Relaxed structures from a DFT study of HBr adsorbed on bare Ni(111)

They can include metastable forms and reference structures, such as a clean host or a free molecule. Learned potentials proposed many of the starting structures, and made any amorphous part.

A slab (BrHNi64, net moment 50.2 μB), relaxed in r2SCAN+rVV10 with the first 32 atoms held:
66
Lattice="9.8011 0 0 -4.9006 8.488 0 0 0 23" pbc="T T F"
Ni 0 1.415 5
Ni 2.45 1.415 5
Ni 4.901 1.415 5
Ni 7.351 1.415 5
Ni -1.225 3.537 5
Ni 1.225 3.537 5
Ni 3.675 3.537 5
Ni 6.126 3.537 5
Ni -2.45 5.659 5
Ni 0 5.659 5
Ni 2.45 5.659 5
Ni 4.901 5.659 5
Ni -3.675 7.781 5
Ni -1.225 7.781 5
Ni 1.225 7.781 5
Ni 3.675 7.781 5
Ni 1.225 0.707 7.001
Ni 3.675 0.707 7.001
Ni 6.126 0.707 7.001
Ni 8.576 0.707 7.001
Ni 0 2.829 7.001
Ni 2.45 2.829 7.001
Ni 4.901 2.829 7.001
Ni 7.351 2.829 7.001
Ni -1.225 4.951 7.001
Ni 1.225 4.951 7.001
Ni 3.675 4.951 7.001
Ni 6.126 4.951 7.001
Ni -2.45 7.073 7.001
Ni 0 7.073 7.001
Ni 2.45 7.073 7.001
Ni 4.901 7.073 7.001
Ni -1.213 2.114 8.99
Ni 1.238 2.113 8.99
Ni 3.688 2.114 8.989
Ni 6.139 2.113 8.986
Ni -2.436 4.238 8.988
Ni 0.011 4.237 8.989
Ni 2.463 4.237 8.991
Ni 4.913 4.237 8.991
Ni -3.662 6.359 8.99
Ni -1.213 6.367 9.009
Ni 1.237 6.36 8.988
Ni 3.688 6.359 8.991
Ni -4.887 8.481 8.989
Ni -2.431 8.476 9.01
Ni 0.007 8.475 9.005
Ni 2.462 8.482 8.986
Ni 0.019 1.403 10.976
Ni 2.464 1.416 10.971
Ni 4.93 1.421 10.958
Ni 7.372 1.403 10.977
Ni -1.205 3.524 10.975
Ni 1.246 3.525 10.978
Ni 3.696 3.528 10.976
Ni 6.147 3.524 10.978
Ni -2.441 5.634 10.968
Ni 0.029 5.634 10.969
Ni 2.474 5.645 10.976
Ni 4.919 5.646 10.978
Ni -3.673 7.766 10.968
Ni 1.266 7.769 10.96
Ni 3.696 7.769 10.977
Ni -1.205 7.77 11.067
H 0.221 8.446 13.64
Br -1.077 7.832 13.654

A slab (BrHNi64, net moment 49.8 μB), relaxed in r2SCAN+rVV10 with the first 32 atoms held:
66
Lattice="9.8011 0 0 -4.9006 8.488 0 0 0 23" pbc="T T F"
Ni 0 1.415 5
Ni 2.45 1.415 5
Ni 4.901 1.415 5
Ni 7.351 1.415 5
Ni -1.225 3.537 5
Ni 1.225 3.537 5
Ni 3.675 3.537 5
Ni 6.126 3.537 5
Ni -2.45 5.659 5
Ni 0 5.659 5
Ni 2.45 5.659 5
Ni 4.901 5.659 5
Ni -3.675 7.781 5
Ni -1.225 7.781 5
Ni 1.225 7.781 5
Ni 3.675 7.781 5
Ni 1.225 0.707 7.001
Ni 3.675 0.707 7.001
Ni 6.126 0.707 7.001
Ni 8.576 0.707 7.001
Ni 0 2.829 7.001
Ni 2.45 2.829 7.001
Ni 4.901 2.829 7.001
Ni 7.351 2.829 7.001
Ni -1.225 4.951 7.001
Ni 1.225 4.951 7.001
Ni 3.675 4.951 7.001
Ni 6.126 4.951 7.001
Ni -2.45 7.073 7.001
Ni 0 7.073 7.001
Ni 2.45 7.073 7.001
Ni 4.901 7.073 7.001
Ni -1.212 2.117 8.982
Ni 1.237 2.121 8.981
Ni 3.686 2.113 8.989
Ni 6.135 2.11 8.987
Ni -2.434 4.242 8.99
Ni 2.456 4.242 8.981
Ni 4.909 4.236 8.992
Ni 0.015 4.263 9.024
Ni -3.661 6.359 8.988
Ni -1.199 6.359 9.006
Ni 1.235 6.362 8.999
Ni 3.675 6.353 8.991
Ni -4.891 8.48 8.983
Ni -2.427 8.471 9.007
Ni 0.011 8.473 8.99
Ni 2.447 8.469 9.014
Ni 0.011 1.397 10.962
Ni 2.455 1.408 10.962
Ni 4.917 1.438 10.963
Ni 7.379 1.415 10.971
Ni -1.227 3.508 10.975
Ni 1.248 3.488 10.981
Ni 3.706 3.517 10.974
Ni 6.143 3.526 10.979
Ni -2.464 5.63 10.966
Ni 2.507 5.627 10.984
Ni 4.923 5.644 10.973
Ni -3.68 7.769 10.969
Ni -1.26 7.799 11.001
Ni 1.277 7.806 11.016
Ni 3.703 7.77 10.969
Ni 0.013 5.615 11.08
H 1.313 4.833 11.912
Br -0.058 7.257 12.975

A slab (BrHNi64, net moment 39.5 μB), relaxed in rev-vdW-DF2 with the first 32 atoms held:
66
Lattice="9.8913 0 0 -4.9457 8.5661 0 0 0 23.2116" pbc="T T F"
Ni 0 1.428 5.046
Ni 2.472 1.428 5.046
Ni 4.946 1.428 5.046
Ni 7.419 1.428 5.046
Ni -1.236 3.57 5.046
Ni 1.236 3.57 5.046
Ni 3.709 3.57 5.046
Ni 6.182 3.57 5.046
Ni -2.473 5.711 5.046
Ni 0 5.711 5.046
Ni 2.473 5.711 5.046
Ni 4.946 5.711 5.046
Ni -3.709 7.853 5.046
Ni -1.236 7.853 5.046
Ni 1.236 7.853 5.046
Ni 3.709 7.853 5.046
Ni 1.236 0.714 7.065
Ni 3.709 0.714 7.065
Ni 6.182 0.714 7.065
Ni 8.655 0.714 7.065
Ni 0 2.855 7.065
Ni 2.472 2.855 7.065
Ni 4.946 2.855 7.065
Ni 7.419 2.855 7.065
Ni -1.236 4.997 7.065
Ni 1.236 4.997 7.065
Ni 3.709 4.997 7.065
Ni 6.182 4.997 7.065
Ni -2.473 7.138 7.065
Ni 0 7.138 7.065
Ni 2.473 7.138 7.065
Ni 4.946 7.138 7.065
Ni -1.231 2.139 9.075
Ni 1.239 2.14 9.076
Ni 3.713 2.139 9.078
Ni 6.187 2.139 9.078
Ni -2.469 4.28 9.075
Ni 0.004 4.29 9.095
Ni 2.476 4.28 9.075
Ni 4.95 4.281 9.078
Ni -3.703 6.423 9.075
Ni -1.224 6.417 9.095
Ni 1.232 6.417 9.092
Ni 3.713 6.423 9.074
Ni -4.941 8.563 9.077
Ni -2.469 8.561 9.076
Ni 0.003 8.563 9.073
Ni 2.478 8.562 9.074
Ni 0.003 1.423 11.075
Ni 2.476 1.425 11.075
Ni 4.95 1.428 11.076
Ni 7.423 1.424 11.077
Ni -1.244 3.554 11.065
Ni 1.25 3.554 11.067
Ni 3.716 3.565 11.076
Ni 6.183 3.565 11.077
Ni -2.486 5.705 11.065
Ni 2.494 5.707 11.062
Ni 4.949 5.709 11.075
Ni -3.708 7.85 11.075
Ni -1.239 7.865 11.065
Ni 1.247 7.865 11.059
Ni 3.714 7.851 11.076
Ni 0.005 5.709 11.169
Br -0.006 5.681 13.712
H 1.037 6.662 13.94

A slab (BrHNi64, net moment 39.7 μB), relaxed in vdW-DF2 with the first 32 atoms held:
66
Lattice="10.2343 0 0 -5.1172 8.8632 0 0 0 24.0166" pbc="T T F"
Ni 0 1.478 5.221
Ni 2.558 1.478 5.221
Ni 5.118 1.478 5.221
Ni 7.676 1.478 5.221
Ni -1.279 3.693 5.221
Ni 1.279 3.693 5.221
Ni 3.837 3.693 5.221
Ni 6.397 3.693 5.221
Ni -2.558 5.909 5.221
Ni 0 5.909 5.221
Ni 2.558 5.909 5.221
Ni 5.118 5.909 5.221
Ni -3.837 8.125 5.221
Ni -1.279 8.125 5.221
Ni 1.279 8.125 5.221
Ni 3.837 8.125 5.221
Ni 1.279 0.738 7.31
Ni 3.837 0.738 7.31
Ni 6.397 0.738 7.31
Ni 8.955 0.738 7.31
Ni 0 2.954 7.31
Ni 2.558 2.954 7.31
Ni 5.118 2.954 7.31
Ni 7.676 2.954 7.31
Ni -1.279 5.17 7.31
Ni 1.279 5.17 7.31
Ni 3.837 5.17 7.31
Ni 6.397 5.17 7.31
Ni -2.558 7.386 7.31
Ni 0 7.386 7.31
Ni 2.558 7.386 7.31
Ni 5.118 7.386 7.31
Ni -0.001 0 9.393
Ni 2.558 0 9.393
Ni 5.116 0 9.392
Ni 7.675 0 9.393
Ni -1.28 2.216 9.393
Ni 1.278 2.216 9.393
Ni 3.837 2.216 9.393
Ni 6.396 2.216 9.393
Ni -2.559 4.432 9.392
Ni 0 4.432 9.391
Ni 2.558 4.432 9.392
Ni 5.117 4.432 9.393
Ni -3.838 6.648 9.393
Ni -1.279 6.647 9.392
Ni 1.278 6.647 9.392
Ni 3.837 6.647 9.393
Ni -0.003 1.478 11.461
Ni 2.556 1.479 11.461
Ni 5.114 1.479 11.461
Ni 7.673 1.479 11.462
Ni -1.283 3.694 11.459
Ni 1.277 3.694 11.459
Ni 3.835 3.694 11.461
Ni 6.393 3.694 11.461
Ni -2.563 5.91 11.459
Ni -0.003 5.911 11.468
Ni 2.557 5.91 11.459
Ni 5.114 5.91 11.461
Ni -3.841 8.126 11.461
Ni -1.283 8.127 11.458
Ni 1.277 8.127 11.459
Ni 3.835 8.126 11.461
H 0 5.967 13.613
Br -0.027 5.957 15.091

A slab (BrHNi64, net moment 41.9 μB), relaxed in RPBE with the first 32 atoms held:
66
Lattice="10.0491 0 0 -5.0245 8.7028 0 0 0 23.5819" pbc="T T F"
Ni 0 1.451 5.126
Ni 2.512 1.451 5.126
Ni 5.025 1.451 5.126
Ni 7.537 1.451 5.126
Ni -1.256 3.627 5.126
Ni 1.256 3.627 5.126
Ni 3.768 3.627 5.126
Ni 6.281 3.627 5.126
Ni -2.512 5.802 5.126
Ni 0 5.802 5.126
Ni 2.512 5.802 5.126
Ni 5.025 5.802 5.126
Ni -3.768 7.978 5.126
Ni -1.256 7.978 5.126
Ni 1.256 7.978 5.126
Ni 3.768 7.978 5.126
Ni 1.256 0.725 7.178
Ni 3.768 0.725 7.178
Ni 6.281 0.725 7.178
Ni 8.793 0.725 7.178
Ni 0 2.901 7.178
Ni 2.512 2.901 7.178
Ni 5.025 2.901 7.178
Ni 7.537 2.901 7.178
Ni -1.256 5.076 7.178
Ni 1.256 5.076 7.178
Ni 3.768 5.076 7.178
Ni 6.281 5.076 7.178
Ni -2.512 7.252 7.178
Ni 0 7.252 7.178
Ni 2.512 7.252 7.178
Ni 5.025 7.252 7.178
Ni -1.25 2.172 9.221
Ni 1.262 2.172 9.221
Ni 3.774 2.172 9.221
Ni 6.287 2.172 9.221
Ni -2.506 4.348 9.221
Ni 0.006 4.348 9.221
Ni 2.518 4.348 9.221
Ni 5.031 4.348 9.22
Ni -3.762 6.523 9.221
Ni -1.25 6.523 9.221
Ni 1.262 6.523 9.221
Ni 3.774 6.523 9.221
Ni -5.019 8.699 9.221
Ni -2.506 8.699 9.221
Ni 0.006 8.699 9.22
Ni 2.518 8.699 9.221
Ni 0.008 1.445 11.245
Ni 2.521 1.445 11.245
Ni 5.033 1.445 11.245
Ni 7.545 1.445 11.245
Ni -1.248 3.621 11.245
Ni 1.264 3.621 11.246
Ni 3.777 3.621 11.245
Ni 6.289 3.621 11.245
Ni -2.504 5.797 11.245
Ni 0.009 5.797 11.247
Ni 2.52 5.797 11.247
Ni 5.033 5.797 11.245
Ni -3.76 7.972 11.245
Ni -1.248 7.972 11.245
Ni 1.264 7.971 11.247
Ni 3.777 7.972 11.246
H 1.246 6.527 13.79
Br 1.24 6.528 15.239

A slab (BrHNi64, net moment 39.3 μB), relaxed in rev-vdW-DF2 with the first 32 atoms held:
66
Lattice="9.8913 0 0 -4.9457 8.5661 0 0 0 23.2116" pbc="T T F"
Ni 0 1.428 5.046
Ni 2.472 1.428 5.046
Ni 4.946 1.428 5.046
Ni 7.419 1.428 5.046
Ni -1.236 3.57 5.046
Ni 1.236 3.57 5.046
Ni 3.709 3.57 5.046
Ni 6.182 3.57 5.046
Ni -2.473 5.711 5.046
Ni 0 5.711 5.046
Ni 2.473 5.711 5.046
Ni 4.946 5.711 5.046
Ni -3.709 7.853 5.046
Ni -1.236 7.853 5.046
Ni 1.236 7.853 5.046
Ni 3.709 7.853 5.046
Ni 1.236 0.714 7.065
Ni 3.709 0.714 7.065
Ni 6.182 0.714 7.065
Ni 8.655 0.714 7.065
Ni 0 2.855 7.065
Ni 2.472 2.855 7.065
Ni 4.946 2.855 7.065
Ni 7.419 2.855 7.065
Ni -1.236 4.997 7.065
Ni 1.236 4.997 7.065
Ni 3.709 4.997 7.065
Ni 6.182 4.997 7.065
Ni -2.473 7.138 7.065
Ni 0 7.138 7.065
Ni 2.473 7.138 7.065
Ni 4.946 7.138 7.065
Ni -1.231 2.135 9.073
Ni 1.243 2.137 9.069
Ni 3.718 2.134 9.075
Ni 6.19 2.135 9.07
Ni -2.466 4.277 9.076
Ni 0.006 4.294 9.093
Ni 2.48 4.278 9.072
Ni 4.956 4.278 9.079
Ni -3.701 6.421 9.072
Ni -1.224 6.422 9.085
Ni 1.239 6.424 9.084
Ni 3.715 6.421 9.072
Ni -4.938 8.563 9.069
Ni -2.451 8.554 9.094
Ni 0.007 8.561 9.089
Ni 2.467 8.557 9.098
Ni 0.01 1.42 11.068
Ni 2.471 1.434 11.066
Ni 4.951 1.448 11.092
Ni 7.445 1.432 11.101
Ni 1.254 3.545 11.069
Ni -1.218 3.554 11.064
Ni 3.707 3.571 11.069
Ni 6.193 3.572 11.106
Ni -2.492 5.691 11.056
Ni 0.013 5.652 11.118
Ni 2.513 5.689 11.059
Ni 4.957 5.704 11.07
Ni -3.717 7.85 11.069
Ni 3.739 7.849 11.067
Ni -1.274 7.874 11.115
Ni 1.294 7.85 11.112
H 6.195 2.148 12.022
Br -0.002 7.129 13.021

A slab (BrHNi64, net moment 39.6 μB), relaxed in vdW-DF2 with the first 32 atoms held:
66
Lattice="10.2343 0 0 -5.1172 8.8632 0 0 0 24.0166" pbc="T T F"
Ni 0 1.478 5.221
Ni 2.558 1.478 5.221
Ni 5.118 1.478 5.221
Ni 7.676 1.478 5.221
Ni -1.279 3.693 5.221
Ni 1.279 3.693 5.221
Ni 3.837 3.693 5.221
Ni 6.397 3.693 5.221
Ni -2.558 5.909 5.221
Ni 0 5.909 5.221
Ni 2.558 5.909 5.221
Ni 5.118 5.909 5.221
Ni -3.837 8.125 5.221
Ni -1.279 8.125 5.221
Ni 1.279 8.125 5.221
Ni 3.837 8.125 5.221
Ni 1.279 0.738 7.31
Ni 3.837 0.738 7.31
Ni 6.397 0.738 7.31
Ni 8.955 0.738 7.31
Ni 0 2.954 7.31
Ni 2.558 2.954 7.31
Ni 5.118 2.954 7.31
Ni 7.676 2.954 7.31
Ni -1.279 5.17 7.31
Ni 1.279 5.17 7.31
Ni 3.837 5.17 7.31
Ni 6.397 5.17 7.31
Ni -2.558 7.386 7.31
Ni 0 7.386 7.31
Ni 2.558 7.386 7.31
Ni 5.118 7.386 7.31
Ni 1.285 2.212 9.381
Ni 3.846 2.207 9.387
Ni 6.404 2.209 9.38
Ni 8.958 2.208 9.385
Ni -2.554 4.425 9.387
Ni 0.005 4.449 9.416
Ni 2.565 4.427 9.382
Ni 5.129 4.426 9.393
Ni -3.83 6.645 9.383
Ni -1.267 6.647 9.402
Ni 1.28 6.649 9.399
Ni 3.842 6.645 9.384
Ni -2.533 8.849 9.417
Ni -5.111 8.861 9.38
Ni 0.005 8.858 9.407
Ni 2.548 8.852 9.423
Ni 0.007 1.469 11.45
Ni 2.554 1.487 11.449
Ni -1.258 3.679 11.445
Ni 3.829 3.699 11.449
Ni -2.59 5.886 11.429
Ni 2.606 5.883 11.434
Ni 3.87 8.125 11.45
Ni 5.12 1.51 11.475
Ni 7.702 1.484 11.496
Ni 1.297 3.666 11.452
Ni 6.407 3.7 11.5
Ni 0.012 5.838 11.512
Ni 5.127 5.903 11.453
Ni -3.851 8.124 11.453
Ni 1.346 8.122 11.502
Ni -1.331 8.155 11.509
H 6.408 2.221 12.39
Br -0.002 7.37 13.526

A slab (BrHNi64, net moment 41.8 μB), relaxed in RPBE with the first 32 atoms held:
66
Lattice="10.0491 0 0 -5.0245 8.7028 0 0 0 23.5819" pbc="T T F"
Ni 0 1.451 5.126
Ni 2.512 1.451 5.126
Ni 5.025 1.451 5.126
Ni 7.537 1.451 5.126
Ni -1.256 3.627 5.126
Ni 1.256 3.627 5.126
Ni 3.768 3.627 5.126
Ni 6.281 3.627 5.126
Ni -2.512 5.802 5.126
Ni 0 5.802 5.126
Ni 2.512 5.802 5.126
Ni 5.025 5.802 5.126
Ni -3.768 7.978 5.126
Ni -1.256 7.978 5.126
Ni 1.256 7.978 5.126
Ni 3.768 7.978 5.126
Ni 1.256 0.725 7.178
Ni 3.768 0.725 7.178
Ni 6.281 0.725 7.178
Ni 8.793 0.725 7.178
Ni 0 2.901 7.178
Ni 2.512 2.901 7.178
Ni 5.025 2.901 7.178
Ni 7.537 2.901 7.178
Ni -1.256 5.076 7.178
Ni 1.256 5.076 7.178
Ni 3.768 5.076 7.178
Ni 6.281 5.076 7.178
Ni -2.512 7.252 7.178
Ni 0 7.252 7.178
Ni 2.512 7.252 7.178
Ni 5.025 7.252 7.178
Ni -1.25 2.168 9.214
Ni 1.265 2.17 9.211
Ni 3.779 2.167 9.217
Ni 6.289 2.168 9.209
Ni -2.504 4.345 9.217
Ni 2.521 4.346 9.213
Ni 5.037 4.345 9.22
Ni 0.007 4.364 9.239
Ni -3.758 6.523 9.213
Ni -1.242 6.524 9.228
Ni 1.26 6.527 9.227
Ni 3.775 6.523 9.214
Ni -5.016 8.699 9.21
Ni -2.486 8.689 9.24
Ni 0.009 8.697 9.233
Ni 2.506 8.692 9.244
Ni 0.013 1.44 11.235
Ni 2.515 1.454 11.233
Ni -1.232 3.61 11.232
Ni 1.277 3.6 11.236
Ni 3.768 3.627 11.237
Ni -2.532 5.779 11.222
Ni 2.558 5.777 11.227
Ni 5.039 5.794 11.238
Ni -3.773 7.973 11.236
Ni 3.802 7.974 11.234
Ni 5.037 1.476 11.261
Ni 7.563 1.455 11.272
Ni 6.294 3.623 11.275
Ni 0.016 5.745 11.295
Ni -1.288 7.996 11.294
Ni 1.314 7.97 11.29
H 6.302 2.179 12.187
Br -0.003 7.24 13.245
